Relaxed structures from a DFT study of interstitial H in amorphous In-Ga-Zn oxide (In:Ga:Zn = 10:1:1)

They can include metastable forms and reference structures, such as a clean host or a free molecule. Learned potentials proposed many of the starting structures, and made any amorphous part.

A periodic cell (Ga6HIn60O105Zn6, charge +1), relaxed in r2SCAN:
178
Lattice="13.3139 0 0 0 13.3139 0 0 0 13.3139" pbc="T T T"
O 2.422 4.896 0.019
O 12.499 2.229 0.074
O 1.827 7.814 0.074
In 6.247 3.405 0.237
Zn 10.822 5.733 0.201
In 6.273 6.754 0.25
In 13.01 7.917 0.17
O 8.681 10.739 0.177
O 1.884 2.431 0.583
In 6.734 9.681 0.593
O 12.726 5.717 0.801
In 10.22 9.569 0.799
O 4.876 8.474 0.946
O 6.163 11.682 0.873
O 10.083 0.26 1.005
In 2.964 9.596 1.026
In 8.192 12.671 0.971
O 4.649 2.363 1.112
In 13.049 11.43 1.128
O 4.883 5.482 1.239
In 3.003 6.496 1.285
In 0.491 1.169 1.416
O 9.62 3.171 1.65
Ga 8.513 4.722 1.641
In 3.016 3.472 2.048
O 10.028 5.797 2.011
O 1.356 10.596 2.006
O 7.449 6.321 2.223
O 11.384 10.768 2.228
O 7.009 3.623 2.252
O 6.985 0.457 2.376
O 12.767 8.052 2.374
O 12.886 13.097 2.544
O 2.81 8.12 2.675
In 5.305 12.152 2.656
O 2.204 5.25 2.779
O 9.475 8.995 2.759
O 6.642 9.419 2.78
O 3.808 10.672 2.83
In 11.986 5.852 2.926
In 5.69 2.039 2.98
In 10.822 12.768 2.962
O 12.149 3.591 3.106
O 4.246 0.505 3.205
In 5.88 5.265 3.162
O 8.878 11.896 3.234
O 1.64 2.009 3.305
Ga 10.413 2.895 3.267
In 4.805 8.668 3.41
In 8.763 7.127 3.564
In 11.421 9.147 3.626
O 4.432 3.717 3.656
Ga 2.122 10.923 3.659
In 1.133 7.927 3.887
O 10.031 1.225 3.988
In 7.999 10.191 4.144
Ga 2.828 0.88 4.25
O 4.824 6.709 4.24
In 7.895 0.13 4.321
O 10.715 7.057 4.304
O 13.305 6.305 4.437
O 6.388 11.82 4.444
O 1.951 12.563 4.541
In 0.211 3.074 4.582
O 9.66 3.973 4.573
In 3.196 5.434 4.668
O 6.765 1.896 4.799
O 1.11 9.847 4.8
O 7.185 5.303 4.851
O 11.464 12.343 4.985
Zn 7.863 3.503 5.141
O 8.307 8.384 5.273
O 4.457 9.566 5.291
O 1.702 4.208 5.468
In 0.093 12.689 5.463
O 2.223 7.141 5.641
O 3.573 1.627 5.727
O 11.594 9.396 5.666
O 12.932 1.416 5.806
In 10.594 0.65 6.074
O 12.428 4.141 6.121
Ga 10.609 4.233 6.158
In 5.397 11.197 6.215
O 8.637 0.018 6.271
In 10.66 7.617 6.319
In 0.501 5.819 6.415
In 5.516 1.786 6.524
O 4.162 4.613 6.609
In 6.105 5.525 6.576
Zn 2.76 3.07 6.662
O 7.358 10.566 6.718
In 3.35 8.625 6.771
O 9.978 5.731 6.946
In 13.207 9.626 6.94
O 10.191 2.636 7.027
O 6.977 3.391 7.014
O 5.835 13.096 7.155
In 7.562 8.586 7.327
O 0.361 11.71 7.313
O 12.619 7.363 7.388
O 4.661 7.155 7.482
In 12.595 2.287 7.798
O 1.696 9.252 7.892
O 4.209 10.524 7.867
In 7.836 12.339 7.924
O 11.419 0.405 8.005
O 1.405 2.828 7.974
Ga 3.571 5.762 8.01
O 7.26 6.514 7.952
O 9.561 8.297 8.019
O 1.761 5.764 8.137
In 8.503 2.782 8.33
O 4.509 1.932 8.397
O 2.822 13.141 8.378
In 2.238 11.184 8.543
In 9.216 6.194 8.834
O 12.398 4.08 8.853
Zn 12.887 12.64 8.909
O 12.074 9.684 8.982
Zn 10.116 9.87 9.041
In 4.814 13.143 9.092
O 8.504 0.874 9.197
O 6.767 8.836 9.277
O 9.293 11.591 9.267
In 2.162 1.497 9.396
O 4.65 5.27 9.449
In 12.406 7.624 9.46
O 0.056 1.182 9.608
O 9.496 4.169 9.56
In 1.074 4.391 9.556
O 6.537 11.899 9.564
Zn 10.311 0.057 9.658
In 5.206 10.103 9.846
In 5.01 3.211 9.876
In 5.865 7.035 9.866
O 7.082 3.173 10.023
O 3.981 8.416 10.121
O 0.977 11.414 10.24
O 2.8 3.451 10.342
O 10.766 6.685 10.259
O 3.966 11.714 10.532
In 11.353 3.873 10.612
O 7.984 6.365 10.633
O 11.769 12.4 10.668
O 1.973 6.288 10.848
O 5.302 0.877 11.002
In 7.403 1.215 10.968
O 9.758 9.603 11.006
In 12.531 10.438 10.992
O 0.124 8.371 11.142
In 8.187 11.019 11.121
O 10.847 1.771 11.188
In 2.306 8.439 11.296
O 2.085 0.926 11.39
In 8.3 4.364 11.372
O 13.26 4.444 11.354
H 1.28 6.096 11.5
In 12.766 0.801 11.601
In 3.623 5.127 11.63
In 9.297 7.702 11.634
O 5.226 6.435 11.801
O 6.273 10.316 11.804
In 2.247 12.173 11.849
O 4.841 3.394 11.998
O 7.654 12.845 12.144
In 5.432 12.253 12.197
O 10.25 4.33 12.354
O 2.483 10.205 12.451
In 3.596 1.66 12.648
O 8.002 2.443 12.569
O 7.835 8.06 13.139
O 12.283 10.008 13.069
O 0.441 12.892 13.098
In 10.191 2.128 13.244
O 10.826 7.707 13.184
O 3.747 12.94 13.222
In 0.463 4.047 13.286
O 7.603 5.02 13.268

A periodic cell (Ga6HIn60O105Zn6, charge +1), relaxed in HSE06:
178
Lattice="13.3139 0 0 0 13.3139 0 0 0 13.3139" pbc="T T T"
O 2.41 4.91 0.029
O 12.511 2.274 0.089
O 1.81 7.818 0.08
In 6.259 3.392 0.235
Zn 10.825 5.765 0.213
In 6.235 6.747 0.233
In 13.006 7.935 0.191
O 8.679 10.726 0.206
O 1.901 2.438 0.582
In 6.727 9.682 0.578
O 12.726 5.739 0.812
In 10.248 9.608 0.798
O 4.851 8.502 0.909
O 6.176 11.688 0.877
O 10.059 0.281 1.019
In 2.952 9.612 1.01
In 8.193 12.661 0.973
O 4.66 2.372 1.118
In 13.055 11.46 1.1
O 4.869 5.515 1.245
In 2.988 6.506 1.302
In 0.497 1.192 1.385
O 9.62 3.196 1.677
Ga 8.5 4.737 1.655
O 10.028 5.814 2.018
O 1.369 10.653 1.969
In 3.011 3.475 2.051
O 6.992 3.622 2.246
O 11.408 10.789 2.221
O 7.458 6.301 2.265
O 6.984 0.448 2.389
O 12.758 8.075 2.379
O 12.862 13.129 2.471
In 5.301 12.159 2.649
O 2.781 8.15 2.653
O 9.501 9.033 2.747
O 6.627 9.41 2.748
O 2.204 5.249 2.779
O 3.804 10.687 2.819
In 11.976 5.875 2.937
In 5.694 2.041 2.987
In 10.825 12.787 2.959
O 4.25 0.509 3.209
O 12.125 3.632 3.155
In 5.866 5.264 3.168
O 1.632 2.02 3.309
Ga 10.399 2.917 3.299
O 8.891 11.903 3.253
In 4.787 8.686 3.387
In 8.78 7.191 3.517
O 4.419 3.71 3.638
In 11.432 9.175 3.628
Ga 2.112 10.941 3.635
In 1.137 7.936 3.89
O 10.041 1.233 3.998
O 4.766 6.726 4.142
In 7.975 10.196 4.097
Ga 2.826 0.891 4.242
In 7.883 0.112 4.327
O 10.698 7.09 4.307
O 13.281 6.347 4.447
O 6.382 11.8 4.437
O 1.929 12.581 4.518
In 0.204 3.085 4.589
O 9.638 3.962 4.62
In 3.198 5.439 4.662
O 6.742 1.859 4.818
O 1.11 9.854 4.762
O 7.057 5.212 4.904
O 11.497 12.383 4.972
Zn 7.84 3.47 5.168
O 8.232 8.404 5.213
O 4.445 9.565 5.278
O 1.694 4.221 5.454
In 0.106 12.718 5.488
O 2.219 7.135 5.634
O 3.569 1.619 5.733
O 11.622 9.381 5.664
O 12.957 1.434 5.818
In 10.588 0.648 6.074
O 12.432 4.151 6.137
Ga 10.614 4.217 6.189
In 5.399 11.168 6.215
In 10.709 7.594 6.325
O 8.648 13.299 6.265
In 0.506 5.827 6.406
In 5.501 1.741 6.544
Zn 2.741 3.075 6.643
O 4.138 4.608 6.609
In 6.103 5.416 6.676
In 3.356 8.612 6.75
O 7.332 10.543 6.739
In 13.208 9.639 6.944
O 10.183 2.618 7.043
O 10.019 5.729 6.975
O 6.973 3.325 7.068
O 5.827 13.064 7.164
In 7.555 8.556 7.291
O 0.377 11.713 7.304
O 12.635 7.366 7.407
O 4.63 7.145 7.484
In 12.619 2.259 7.812
O 1.707 9.273 7.843
O 7.275 6.497 7.937
O 4.211 10.507 7.864
In 7.823 12.309 7.902
O 11.46 0.398 7.985
O 1.414 2.797 7.985
Ga 3.552 5.755 8.012
O 9.553 8.293 7.966
O 1.745 5.733 8.136
O 4.546 1.906 8.44
In 8.522 2.77 8.37
O 2.851 13.131 8.401
In 2.26 11.184 8.513
In 9.218 6.203 8.839
O 12.399 4.009 8.889
Zn 12.933 12.641 8.926
O 12.074 9.693 8.991
Zn 10.107 9.836 9.039
In 4.837 13.129 9.123
O 8.523 0.865 9.218
O 6.728 8.799 9.235
O 9.285 11.568 9.22
In 2.192 1.493 9.401
O 4.7 5.248 9.393
In 12.398 7.644 9.467
O 9.504 4.179 9.576
In 1.065 4.369 9.553
O 6.554 11.87 9.554
Zn 10.309 13.284 9.58
O 0.086 1.171 9.653
In 5.209 10.085 9.839
In 5.035 3.215 9.886
In 5.846 7.026 9.868
O 7.102 3.166 10.059
O 10.745 6.743 10.246
O 3.988 8.419 10.164
O 1.002 11.432 10.21
O 2.809 3.484 10.321
O 3.998 11.698 10.542
In 11.353 3.864 10.642
O 7.987 6.365 10.634
O 11.766 12.381 10.654
O 2.003 6.294 10.855
O 5.365 0.836 11.025
In 7.441 1.213 10.992
O 9.667 9.595 10.979
In 12.594 10.444 10.98
O 0.139 8.383 11.12
In 8.159 11.031 11.082
O 10.852 1.804 11.251
In 2.312 8.427 11.32
O 2.209 0.917 11.367
In 8.306 4.381 11.385
O 13.26 4.487 11.353
H 1.282 6.084 11.464
In 12.703 0.787 11.602
In 3.606 5.092 11.646
In 9.263 7.715 11.648
O 5.218 6.379 11.78
O 6.278 10.322 11.799
In 2.277 12.179 11.826
O 4.841 3.366 12
O 7.69 12.83 12.142
In 5.45 12.247 12.201
O 10.244 4.366 12.359
O 2.429 10.212 12.445
O 8.014 2.449 12.586
In 3.63 1.632 12.685
O 7.786 8.039 13.137
O 12.299 10.029 13.051
O 0.436 12.922 13.053
O 10.817 7.747 13.179
O 3.766 12.912 13.227
In 10.184 2.152 13.281
In 0.462 4.075 13.28
O 7.586 5.019 13.279

A periodic cell (Ga6In60O105Zn6), relaxed in r2SCAN:
177
Lattice="13.3139 0 0 0 13.3139 0 0 0 13.3139" pbc="T T T"
O 2.438 4.811 0.118
O 1.82 7.778 0.081
In 13.007 7.889 0.097
O 12.457 2.176 0.157
In 6.231 3.406 0.226
Zn 10.801 5.723 0.17
In 6.25 6.746 0.237
O 8.668 10.729 0.186
O 1.879 2.369 0.583
In 6.735 9.678 0.596
O 12.715 5.697 0.729
In 10.226 9.568 0.773
O 4.878 8.484 0.936
O 6.16 11.683 0.879
O 10.07 0.243 1.026
In 2.945 9.583 0.952
In 8.183 12.661 0.974
O 4.647 2.338 1.102
In 13.025 11.425 1.101
O 4.872 5.489 1.246
In 2.981 6.487 1.31
In 0.491 1.131 1.438
O 9.607 3.169 1.641
Ga 8.501 4.718 1.639
O 1.362 10.614 1.941
In 3.005 3.485 2.009
O 10.024 5.798 1.981
O 6.993 3.626 2.247
O 7.444 6.309 2.229
O 11.376 10.767 2.216
O 12.749 8.027 2.329
O 6.979 0.457 2.382
O 2.784 8.149 2.647
O 12.89 13.06 2.578
O 9.473 9.003 2.736
In 5.293 12.155 2.658
O 2.175 5.252 2.803
O 6.647 9.41 2.788
O 3.797 10.678 2.788
In 11.98 5.863 2.891
In 5.678 2.044 2.974
In 10.815 12.765 2.974
O 12.127 3.617 3.107
O 4.244 0.507 3.226
In 5.864 5.268 3.169
O 1.621 2.005 3.307
Ga 10.396 2.908 3.26
O 8.874 11.896 3.252
In 4.781 8.689 3.377
In 8.759 7.149 3.535
O 4.409 3.713 3.633
In 11.424 9.137 3.598
Ga 2.106 10.927 3.607
In 1.118 7.924 3.863
O 10.027 1.24 3.991
O 4.781 6.732 4.177
In 7.993 10.195 4.157
In 7.887 0.136 4.325
Ga 2.816 0.892 4.254
O 10.704 7.059 4.282
O 13.273 6.317 4.428
O 6.381 11.822 4.443
O 9.626 3.998 4.548
O 1.951 12.561 4.521
In 0.197 3.085 4.567
In 3.184 5.443 4.672
O 1.062 9.864 4.734
O 6.746 1.897 4.803
O 7.123 5.294 4.88
O 11.442 12.366 5.002
Zn 7.839 3.51 5.144
O 8.336 8.386 5.277
O 4.428 9.597 5.262
In 0.083 12.71 5.424
O 1.672 4.222 5.456
O 2.2 7.163 5.609
O 11.566 9.416 5.637
O 3.547 1.641 5.74
O 12.934 1.435 5.806
In 10.592 0.687 6.089
O 12.397 4.137 6.119
Ga 10.576 4.257 6.135
In 5.389 11.197 6.215
O 8.634 0.032 6.272
In 10.617 7.647 6.293
In 0.473 5.828 6.409
In 5.496 1.777 6.526
O 4.13 4.63 6.587
In 6.09 5.492 6.639
Zn 2.734 3.102 6.66
In 3.332 8.634 6.737
O 7.355 10.563 6.708
O 9.959 5.756 6.927
In 13.172 9.648 6.921
O 10.138 2.672 7.003
O 6.955 3.388 7.023
O 5.831 13.086 7.154
In 7.551 8.587 7.338
O 0.334 11.737 7.286
O 4.652 7.175 7.427
O 12.591 7.39 7.357
In 12.625 2.381 7.797
O 1.678 9.284 7.839
O 4.196 10.527 7.862
In 7.839 12.347 7.924
O 11.397 0.489 8.018
O 1.405 2.902 7.992
Ga 3.557 5.798 8.007
O 7.271 6.527 7.953
O 9.555 8.314 8.021
O 1.752 5.799 8.091
In 8.479 2.776 8.334
O 4.569 1.918 8.42
O 2.822 13.171 8.383
In 2.22 11.213 8.501
In 9.224 6.193 8.832
O 12.417 4.223 8.853
Zn 12.867 12.687 8.883
O 12.069 9.694 8.966
Zn 10.115 9.885 9.046
In 4.814 13.149 9.105
O 8.484 0.875 9.205
O 4.741 5.272 9.338
O 6.761 8.844 9.289
O 9.307 11.616 9.262
In 2.152 1.541 9.392
In 12.395 7.624 9.433
O 9.496 4.158 9.547
O 0.055 1.203 9.56
O 6.54 11.888 9.56
Zn 10.326 0.096 9.701
In 1.107 4.523 9.653
In 5.008 3.251 9.879
In 5.856 7.035 9.883
In 5.171 10.088 9.853
O 7.081 3.172 10.044
O 3.998 8.375 10.11
O 0.984 11.436 10.198
O 2.85 3.433 10.3
O 10.754 6.708 10.255
O 3.975 11.722 10.53
In 11.353 3.785 10.572
O 7.981 6.352 10.63
O 11.812 12.428 10.662
O 1.965 6.17 10.819
O 5.296 0.86 11.047
In 7.393 1.216 10.983
O 9.711 9.61 10.996
In 12.565 10.46 10.967
O 0.089 8.37 11.123
In 8.152 11.024 11.088
O 10.829 1.721 11.184
O 0.006 3.795 11.321
In 2.276 8.227 11.256
O 2.053 0.9 11.379
In 8.313 4.357 11.376
In 12.847 0.886 11.59
In 9.275 7.707 11.623
In 3.541 5.126 11.656
O 5.211 6.379 11.796
O 6.254 10.312 11.809
In 2.238 12.125 11.831
O 4.813 3.402 12.007
O 7.655 12.837 12.146
In 5.42 12.246 12.207
O 10.276 4.308 12.32
O 2.459 10.116 12.351
In 3.58 1.634 12.636
O 8.005 2.438 12.58
O 12.265 10.001 13.043
O 7.813 8.047 13.131
O 0.44 12.881 13.093
O 10.811 7.698 13.161
O 3.715 12.903 13.219
In 10.206 2.101 13.253
In 0.468 4.02 13.272
O 7.602 5.017 13.265

A periodic cell (Ga6HIn60O105Zn6, charge -1), relaxed in r2SCAN:
178
Lattice="13.3139 0 0 0 13.3139 0 0 0 13.3139" pbc="T T T"
O 12.477 2.187 0.145
O 2.398 4.884 0.088
Zn 10.818 5.734 0.144
O 1.869 7.769 0.059
In 13.031 7.91 0.094
In 6.268 3.386 0.229
In 6.274 6.719 0.247
O 8.664 10.71 0.189
O 1.915 2.387 0.526
In 6.759 9.664 0.565
O 12.727 5.694 0.708
In 10.258 9.598 0.762
O 6.161 11.667 0.839
O 4.899 8.45 0.927
In 2.97 9.608 0.938
In 8.179 12.648 0.941
O 10.068 0.23 1.002
O 4.675 2.31 1.052
In 13.013 11.471 1.078
O 4.895 5.434 1.199
In 3.045 6.511 1.346
In 0.53 1.157 1.414
O 9.613 3.164 1.641
Ga 8.515 4.714 1.644
O 10.025 5.808 1.948
O 1.364 10.646 1.877
In 3.007 3.499 1.959
O 7.445 6.293 2.247
O 11.393 10.792 2.226
O 6.963 0.469 2.34
O 7.01 3.63 2.253
O 12.747 8.04 2.295
O 12.87 13.099 2.513
O 2.773 8.21 2.601
In 5.273 12.201 2.596
O 9.494 9.039 2.707
O 6.683 9.403 2.743
O 3.804 10.702 2.728
O 2.207 5.262 2.8
In 11.959 5.852 2.879
In 5.674 2.05 2.965
In 10.808 12.779 2.956
O 12.093 3.615 3.115
O 4.214 0.529 3.208
In 5.888 5.249 3.222
O 8.856 11.935 3.228
O 1.596 2.014 3.265
Ga 10.359 2.92 3.287
In 4.805 8.711 3.316
O 4.4 3.682 3.532
In 8.748 7.221 3.498
In 11.437 9.155 3.591
Ga 2.102 10.915 3.557
In 1.116 7.888 3.799
O 10.012 1.238 3.983
O 4.7 6.744 4.013
In 7.971 10.248 4.136
Ga 2.78 0.898 4.244
In 7.862 0.187 4.309
O 10.682 7.081 4.251
O 13.237 6.322 4.404
O 6.362 11.857 4.389
O 1.922 12.548 4.46
In 0.189 3.085 4.561
O 9.574 4.001 4.575
In 3.252 5.369 4.707
O 1.1 9.834 4.689
O 6.721 1.939 4.807
O 6.948 5.332 5.043
O 11.459 12.357 4.965
Zn 7.767 3.609 5.246
O 8.279 8.43 5.21
O 4.452 9.643 5.182
O 1.663 4.229 5.435
In 0.094 12.668 5.435
O 2.202 7.139 5.495
O 11.572 9.427 5.625
O 12.944 1.403 5.787
O 3.401 1.577 5.789
In 10.596 0.653 6.066
O 12.412 4.149 6.083
Ga 10.597 4.218 6.141
In 5.368 11.27 6.167
O 8.65 13.298 6.229
O 4.347 4.204 6.294
In 10.688 7.605 6.275
In 0.539 5.852 6.382
In 5.366 1.954 6.492
In 3.304 8.627 6.553
Zn 2.73 3.196 6.709
O 7.309 10.568 6.67
In 5.865 5.461 6.89
O 9.991 5.73 6.919
In 13.17 9.577 6.942
O 10.159 2.618 6.988
O 6.976 3.354 7.119
O 5.818 13.169 7.113
O 12.621 7.394 7.288
In 7.555 8.579 7.263
O 0.342 11.674 7.28
O 4.498 7.168 7.393
In 12.637 2.267 7.784
O 1.722 9.245 7.787
O 4.209 10.543 7.794
O 9.549 8.312 7.933
In 7.82 12.347 7.874
O 11.418 0.401 7.992
O 1.393 2.886 7.998
O 1.901 5.774 8.014
O 7.287 6.549 7.954
In 8.517 2.729 8.346
O 2.809 13.143 8.376
O 4.513 1.918 8.474
In 2.242 11.177 8.477
O 12.36 4.041 8.798
In 9.248 6.183 8.803
Ga 3.395 6.566 8.837
Zn 12.908 12.627 8.883
O 12.1 9.581 8.99
Zn 10.14 9.812 9.023
In 4.814 13.142 9.057
O 8.508 0.83 9.221
O 4.926 5.37 9.169
O 9.303 11.553 9.171
O 6.805 8.848 9.276
In 2.218 1.563 9.372
O 0.116 1.119 9.55
O 9.514 4.143 9.549
In 1.097 4.53 9.526
In 12.483 7.505 9.471
O 6.535 11.859 9.508
Zn 10.322 13.309 9.649
In 5.165 10.041 9.734
In 5.021 3.368 9.793
In 6.131 6.976 9.939
O 3.884 8.301 9.862
H 13.285 6.061 10.009
O 7.087 3.14 10.059
O 10.661 6.824 10.225
O 0.997 11.372 10.191
O 2.884 3.526 10.281
O 2.411 6.279 10.54
O 3.974 11.655 10.45
In 11.392 3.727 10.561
O 11.808 12.385 10.635
O 8.029 6.299 10.657
In 7.374 1.192 10.981
O 9.712 9.636 10.985
In 12.546 10.42 10.96
In 8.123 11 10.995
O 5.298 0.774 11.069
O 10.854 1.694 11.195
O 0.15 8.438 11.232
O 2.146 0.898 11.337
O 0.078 3.76 11.266
In 2.302 8.293 11.294
In 8.36 4.303 11.378
In 12.845 0.863 11.558
In 9.309 7.724 11.621
In 3.611 5.079 11.744
O 5.234 6.433 11.775
O 6.236 10.25 11.75
In 2.251 12.122 11.78
O 4.891 3.385 11.96
O 7.671 12.788 12.101
In 5.408 12.171 12.16
O 10.326 4.29 12.309
O 2.634 10.125 12.316
In 3.659 1.585 12.603
O 8.034 2.402 12.582
O 0.469 12.895 13.04
O 7.821 8.022 13.103
O 12.231 10.044 13.052
In 0.457 4.012 13.233
O 10.836 7.711 13.157
O 3.718 12.843 13.202
In 10.23 2.091 13.26
O 7.636 4.998 13.259

A periodic cell (Ga6HIn60O105Zn6, charge -1), relaxed in HSE06:
178
Lattice="13.3139 0 0 0 13.3139 0 0 0 13.3139" pbc="T T T"
O 2.41 4.882 0.091
O 1.855 7.762 0.065
In 13.024 7.918 0.105
O 12.487 2.218 0.151
In 6.275 3.385 0.22
Zn 10.829 5.75 0.159
In 6.249 6.721 0.224
O 8.662 10.697 0.247
O 1.926 2.39 0.535
In 6.749 9.671 0.546
O 12.734 5.707 0.729
In 10.271 9.614 0.777
O 6.167 11.678 0.836
O 4.885 8.473 0.896
In 2.967 9.607 0.932
In 8.181 12.643 0.936
O 10.047 0.248 1.015
O 4.691 2.314 1.048
In 13.021 11.478 1.068
O 4.895 5.468 1.202
In 0.528 1.174 1.395
In 3.035 6.506 1.351
Ga 8.509 4.726 1.646
O 9.616 3.182 1.661
O 1.38 10.678 1.852
In 3.015 3.491 1.96
O 10.034 5.811 1.959
O 7.001 3.63 2.238
O 11.408 10.796 2.23
O 7.462 6.282 2.273
O 12.741 8.058 2.3
O 6.97 0.452 2.354
O 12.849 13.115 2.45
O 2.768 8.209 2.587
In 5.28 12.19 2.598
O 9.509 9.044 2.716
O 6.653 9.416 2.711
O 3.803 10.704 2.732
O 2.223 5.247 2.795
In 11.957 5.862 2.893
In 5.686 2.042 2.961
In 10.812 12.788 2.958
O 4.224 0.522 3.199
O 12.083 3.639 3.155
In 5.887 5.248 3.217
O 1.589 2.014 3.27
Ga 10.354 2.934 3.311
In 4.795 8.711 3.31
O 8.874 11.936 3.257
O 4.412 3.674 3.511
In 8.757 7.236 3.496
Ga 2.097 10.929 3.54
In 11.443 9.162 3.597
In 1.125 7.899 3.8
O 10.027 1.242 3.989
O 4.688 6.741 3.98
In 7.96 10.239 4.079
Ga 2.788 0.901 4.231
In 7.856 0.168 4.318
O 10.671 7.095 4.267
O 13.235 6.353 4.403
O 6.364 11.835 4.39
O 1.904 12.562 4.445
In 0.189 3.093 4.572
O 9.569 3.988 4.614
In 3.258 5.363 4.697
O 1.109 9.834 4.655
O 6.712 1.914 4.81
O 11.493 12.399 4.96
O 6.899 5.298 5.055
O 8.195 8.444 5.166
O 4.455 9.623 5.187
Zn 7.751 3.596 5.266
O 1.661 4.236 5.429
O 2.211 7.131 5.482
In 0.109 12.699 5.465
O 11.595 9.416 5.622
O 12.971 1.424 5.807
O 3.422 1.573 5.776
In 10.591 0.658 6.067
O 12.42 4.167 6.092
Ga 10.607 4.205 6.168
In 5.376 11.239 6.169
O 8.658 13.284 6.227
O 4.329 4.223 6.287
In 10.733 7.587 6.287
In 0.553 5.862 6.372
In 5.373 1.92 6.503
In 3.305 8.609 6.545
Zn 2.727 3.184 6.695
O 7.287 10.552 6.707
In 5.846 5.452 6.896
O 10.027 5.728 6.945
O 10.152 2.608 7.004
In 13.165 9.588 6.954
O 6.972 3.319 7.137
O 5.81 13.144 7.115
In 7.552 8.564 7.242
O 12.639 7.407 7.291
O 0.35 11.679 7.278
O 4.479 7.161 7.407
O 1.728 9.274 7.739
In 12.661 2.248 7.803
O 4.207 10.549 7.794
O 7.291 6.534 7.935
O 9.543 8.312 7.887
In 7.804 12.332 7.852
O 11.454 0.401 7.976
O 1.406 2.86 8.01
O 1.882 5.779 8.025
In 8.519 2.732 8.367
O 2.819 13.143 8.402
O 4.546 1.905 8.49
In 2.254 11.181 8.459
O 12.368 3.99 8.825
In 9.244 6.184 8.801
Ga 3.383 6.565 8.852
Zn 12.942 12.63 8.9
O 12.1 9.58 9.005
Zn 10.13 9.786 9.025
O 9.291 11.539 9.125
In 4.822 13.132 9.07
O 8.517 0.833 9.23
O 4.928 5.358 9.16
O 6.75 8.81 9.246
In 2.226 1.561 9.393
In 1.097 4.524 9.522
In 12.47 7.509 9.476
O 6.538 11.842 9.493
O 0.123 1.119 9.608
O 9.52 4.147 9.559
Zn 10.313 13.245 9.575
In 5.145 10.021 9.727
In 5.033 3.363 9.799
In 6.139 6.944 9.926
O 3.83 8.318 9.865
H 13.277 6.076 9.98
O 7.096 3.141 10.08
O 10.629 6.888 10.203
O 1.008 11.384 10.174
O 2.89 3.535 10.266
O 2.413 6.273 10.548
O 3.993 11.643 10.456
In 11.399 3.72 10.587
O 11.79 12.358 10.621
O 8.031 6.296 10.653
In 8.085 11.017 10.942
In 7.401 1.191 10.994
O 9.622 9.635 10.96
In 12.589 10.418 10.959
O 5.343 0.751 11.075
O 10.857 1.717 11.249
O 0.143 8.438 11.243
O 2.237 0.886 11.33
O 0.065 3.894 11.285
In 2.286 8.282 11.309
In 8.367 4.31 11.385
In 12.768 0.806 11.57
In 9.284 7.738 11.629
In 3.601 5.061 11.739
O 6.235 10.261 11.741
O 5.228 6.407 11.751
In 2.274 12.125 11.767
O 4.889 3.374 11.959
O 7.701 12.775 12.092
In 5.42 12.169 12.158
O 10.318 4.317 12.309
O 2.58 10.125 12.323
In 3.688 1.566 12.624
O 8.038 2.41 12.587
O 12.231 10.063 13.044
O 0.458 12.902 13.011
O 7.783 8.015 13.092
In 0.467 4.031 13.242
O 10.822 7.737 13.154
O 3.735 12.828 13.195
In 10.229 2.11 13.291
O 7.624 5.002 13.26
